Relaxed surfaces of La2Pd3Si5 (Ibam)

Miller indices refer to the conventional cell with roughly a = 10.0 Å, b = 11.8 Å, c = 6.0 Å. A slab's termination, or an adsorbate's site, needn't be the most stable one. Unless it was free, the lattice is the bulk crystal's, which may come from another functional.

A (101) slab (8 La, 12 Pd and 20 Si atoms), relaxed in r2SCAN:
40
Lattice="8.3624 0 0 -0.138 8.3612 0 0 0 24.8637" pbc="T T F"
Si 1.677 8.158 8.064
Pd 5.783 3.522 8.221
La 4.369 6.586 8.417
Si 6.029 1.118 8.609
La 0.524 2.684 8.602
Si 3.414 3.564 8.649
Si 1.213 5.918 8.622
Pd 7.723 7.79 8.768
Si 7.219 5.358 8.942
Pd 3.577 1.163 9.119
Pd 2.514 4.932 10.467
Si 7.183 0.757 10.702
Si 4.8 0.266 11.044
Si 2.537 2.507 10.966
La 5.55 3.451 11.086
Si 0.127 4.83 11.071
Pd 6.598 6.638 11.128
La 1.467 7.848 11.29
Si 4.207 6.27 11.657
Pd 0.172 2.463 11.913
Pd 3.691 1.464 12.951
Si 7.881 6.018 13.206
La 2.258 4.44 13.573
Pd 5.489 5.651 13.736
La 6.675 0.476 13.778
Si 7.425 3.661 13.819
Si 3.598 7.458 13.792
Si 1.326 1.42 13.898
Si 5.042 3.17 14.162
Pd 1.211 7.356 14.396
Pd 0.286 2.765 15.744
Si 4.869 6.93 15.921
Pd 4.364 4.498 16.096
Si 0.449 0.363 16.215
Si 2.512 6.37 16.242
La 3.339 1.243 16.262
Si 6.196 2.809 16.255
La 7.718 5.703 16.447
Pd 6.442 0.405 16.643
Si 2.048 4.13 16.8

A (021) slab (20 La, 30 Pd and 50 Si atoms), relaxed in r2SCAN:
100
Lattice="10.0537 0 0 0 16.9723 0 0 0 24.5015" pbc="T T F"
Si 5.012 5.456 7.824
Si 0.015 13.943 7.824
Si 5.076 1.195 7.947
Si 3.654 7.463 7.931
Si 10.005 9.681 7.947
Si 1.373 15.949 7.931
Pd 3.778 3.306 7.957
La 7.414 3.291 7.985
Pd 1.249 11.792 7.957
La 7.667 11.777 7.985
Si 1.278 3.224 8.061
Si 10.022 5.24 8.086
La 7.703 7.437 8.068
Si 3.749 11.71 8.061
Si 5.059 13.726 8.086
La 7.377 15.923 8.068
Pd 1.092 7.455 8.165
Pd 3.934 15.941 8.165
Pd 0.126 1.052 8.297
Pd 4.901 9.538 8.297
Si 5.021 3.193 10.004
Si 5.031 7.574 9.962
Si 0.006 11.679 10.004
Si 10.049 16.06 9.962
La 2.65 1.071 10.111
Si 8.568 1.2 10.062
La 2.612 5.354 10.081
Pd 6.15 5.393 10.054
La 2.376 9.557 10.111
Si 6.512 9.687 10.062
La 2.415 13.84 10.081
Pd 8.931 13.879 10.054
Pd 6.153 1.01 10.244
Pd 10.024 3.202 10.218
Si 8.614 5.254 10.184
Pd 8.928 9.496 10.244
Pd 5.057 11.688 10.218
Si 6.466 13.74 10.184
Si 10.03 7.297 10.277
Si 5.05 15.783 10.277
Si 10.047 1.297 12.072
Si 5.034 9.783 12.072
Si 1.448 3.337 12.203
La 7.375 7.498 12.216
Pd 3.926 7.579 12.202
Si 3.579 11.823 12.203
La 7.706 15.985 12.216
Pd 1.101 16.065 12.202
Pd 3.926 3.166 12.299
La 7.375 3.246 12.286
Si 5.013 5.372 12.251
Pd 10.027 5.372 12.251
Si 1.448 7.408 12.298
Pd 1.101 11.652 12.299
La 7.706 11.733 12.286
Si 0.013 13.859 12.251
Pd 5.054 13.859 12.251
Si 3.579 15.894 12.298
Si 5.034 0.962 12.43
Si 10.047 9.448 12.43
Si 10.03 3.448 14.225
Si 5.05 11.934 14.225
Pd 8.928 1.249 14.257
Si 8.614 5.491 14.317
Pd 10.024 7.543 14.283
Pd 6.153 9.735 14.257
Si 6.466 13.977 14.317
Pd 5.057 16.029 14.283
Si 6.512 1.058 14.439
La 2.376 1.188 14.39
La 2.612 5.391 14.42
Pd 6.15 5.352 14.448
Si 8.568 9.544 14.439
La 2.65 9.674 14.39
Pd 8.931 13.838 14.448
La 2.415 13.877 14.42
Si 5.031 3.171 14.54
Si 5.021 7.552 14.497
Si 10.049 11.657 14.54
Si 0.006 16.038 14.497
Pd 4.901 1.207 16.205
Pd 0.126 9.693 16.205
Pd 1.092 3.29 16.337
Pd 3.934 11.776 16.337
La 7.703 3.308 16.434
Si 10.022 5.505 16.416
Si 1.278 7.521 16.441
La 7.377 11.794 16.434
Si 5.059 13.992 16.416
Si 3.749 16.008 16.441
Pd 3.778 7.439 16.545
La 7.414 7.454 16.517
Pd 1.249 15.925 16.545
La 7.667 15.94 16.517
Si 10.005 1.064 16.554
Si 3.654 3.282 16.571
Si 5.076 9.55 16.554
Si 1.373 11.768 16.571
Si 5.012 5.289 16.677
Si 0.015 13.775 16.677

A (121) slab (12 La, 18 Pd and 30 Si atoms), relaxed in r2SCAN:
60
Lattice="8.3624 0 0 -3.8628 11.0738 0 0 0 27.2924" pbc="T T F"
La 4.993 2.603 7.979
La -2.216 10.835 8.057
Si -0.29 2.312 8.644
Si 0.873 10.691 8.633
Si -2.451 7.826 8.912
Pd 2.839 4.964 9.137
Pd 7.043 0.147 9.195
Si 2.07 2.665 9.152
Si 5.203 5.55 9.367
Pd -0.149 8.558 9.364
Si 1.448 6.808 10.033
Pd 6.808 3.786 10.2
Si 4.473 9.397 10.152
Pd 3.364 0.914 10.4
Si 0.782 4.408 10.44
Si 5.74 1.571 10.686
Pd 3.83 7.095 10.792
Si -1.539 9.796 10.913
La 0.441 1.295 11.643
La 1.683 9.588 11.635
La -1.269 6.619 11.716
La 3.808 3.851 11.788
Si 1.88 6.431 12.473
Si 6.82 3.617 12.691
Pd 4.9 9.135 12.679
Si 3.438 0.761 12.846
Pd 0.848 4.217 12.953
Pd 5.797 1.407 13.164
Si 4.281 6.753 13.172
Si -1.039 9.461 13.295
Si 3.581 10.811 13.998
Si 2.123 2.445 14.12
Pd 0.607 7.791 14.128
Pd 5.556 4.981 14.34
Si 2.966 8.437 14.446
Pd 1.504 0.063 14.614
Si -0.416 5.581 14.601
Si 4.524 2.767 14.82
La 2.597 5.347 15.505
La -0.689 2.579 15.577
La -2.399 7.903 15.65
La 0.859 10.684 15.657
Si 4.08 10.476 16.379
Pd 2.575 2.103 16.501
Si 0.665 7.627 16.606
Si 5.622 4.79 16.852
Pd 3.041 8.284 16.893
Pd -0.404 5.412 17.092
Si -1.931 10.875 17.14
Si 4.956 2.39 17.26
Pd 6.554 0.64 17.929
Si 1.202 3.648 17.926
Si 4.334 6.533 18.14
Pd -0.639 9.051 18.097
Pd 3.565 4.234 18.155
Si 0.493 1.372 18.38
Si -1.668 6.886 18.648
Si 1.668 9.581 18.659
La 4.758 9.436 19.236
La 1.411 6.595 19.313

A (011) slab (8 La, 12 Pd and 20 Si atoms), relaxed in r2SCAN:
40
Lattice="8.3624 0 0 -2.3188 8.0345 0 0 0 26.1765" pbc="T T F"
Si 4.675 2.8 8.131
Si 4.788 7.124 8.403
La 1.578 2.209 8.468
Pd 3.68 4.988 8.561
Si 1.322 5.321 9.048
Pd 6.603 1.297 9.171
La 6.718 4.702 9.62
Pd 0.292 7.435 9.741
Si 4.247 1.155 9.765
Si -2.09 7.83 10.155
Si 3.738 3.474 10.488
Si -0.35 2.128 10.973
Pd 1.384 3.85 11.15
La 3.327 6.744 11.154
Si 0.326 5.976 11.683
Pd 5.643 2.044 11.783
Pd 6.341 6.476 12.332
La 2.408 1.131 12.389
Si 4.983 4.367 12.411
Si 7.598 0.605 12.903
Si 2.584 4.316 13.273
Si 5.199 0.554 13.765
La -0.588 3.79 13.788
Pd 1.523 6.48 13.845
Pd 4.539 2.877 14.393
Si -0.825 6.98 14.494
Pd 0.436 1.071 15.026
La 4.536 6.212 15.022
Si 2.17 2.793 15.204
Si 6.444 1.447 15.689
Si 1.591 5.126 16.021
Si 5.936 3.766 16.411
Pd -0.791 5.521 16.435
La 3.464 0.219 16.557
Pd 3.579 3.624 17.005
Si -1.82 7.635 17.128
Pd 4.184 7.968 17.615
La 0.242 2.712 17.708
Si 3.075 5.831 17.773
Si 5.507 2.121 18.045
